Relaxed surfaces of GeSc2Se (P4/nmm)

Miller indices refer to the conventional cell with roughly a = 3.9 Å, c = 11.1 Å. A slab's termination, or an adsorbate's site, needn't be the most stable one. Unless it was free, the lattice is the bulk crystal's, which may come from another functional.

A (001) slab (2 Ge, 4 Sc and 2 Se atoms), relaxed in r2SCAN:
8
Lattice="3.8809 0 0 0 3.8809 0 0 0 23.3922" pbc="T T F"
Se 2.911 2.911 7.345
Sc 0.97 0.97 7.792
Ge 0.97 0.97 10.335
Sc 2.911 2.911 10.295
Sc 0.97 0.97 13.097
Ge 2.911 2.911 13.057
Sc 2.911 2.911 15.6
Se 0.97 0.97 16.047

A (001) slab with O added as an adsorbate (4 Ge, 1 O, 8 Sc and 4 Se atoms), relaxed in r2SCAN with the first 8 atoms held:
17
Lattice="3.8809 3.8809 0 -3.8809 3.8809 0 0 0 23.3922" pbc="T T F"
Se -0.97 2.911 6.095
Se 2.911 2.911 6.095
Sc 0.97 0.97 6.542
Sc 0.97 4.851 6.542
Sc -0.97 2.911 9.045
Sc 2.911 2.911 9.045
Ge 0.97 0.97 9.085
Ge 0.97 4.851 9.085
Sc 0.936 0.97 11.837
Ge -0.97 2.986 11.846
Sc 1.005 4.851 11.837
Ge -0.97 6.716 11.846
Se 0.595 0.97 14.451
Se 1.346 4.851 14.451
Sc -0.97 3.319 14.766
Sc -0.97 6.383 14.766
O -0.97 4.851 15.928

A (001) slab (4 Ge, 8 Sc and 4 Se atoms), relaxed in r2SCAN with the first 8 atoms held:
16
Lattice="3.8809 3.8809 0 -3.8809 3.8809 0 0 0 23.3922" pbc="T T F"
Se -0.97 2.911 6.095
Se 2.911 2.911 6.095
Sc 0.97 0.97 6.542
Sc 0.97 4.851 6.542
Sc -0.97 2.911 9.045
Sc 2.911 2.911 9.045
Ge 0.97 0.97 9.085
Ge 0.97 4.851 9.085
Sc 0.971 0.97 11.849
Ge -0.97 2.91 11.807
Ge 2.911 2.911 11.807
Sc 0.97 4.851 11.849
Sc -0.97 2.914 14.349
Sc -0.97 6.789 14.349
Se -2.908 4.851 14.795
Se 0.968 4.851 14.795
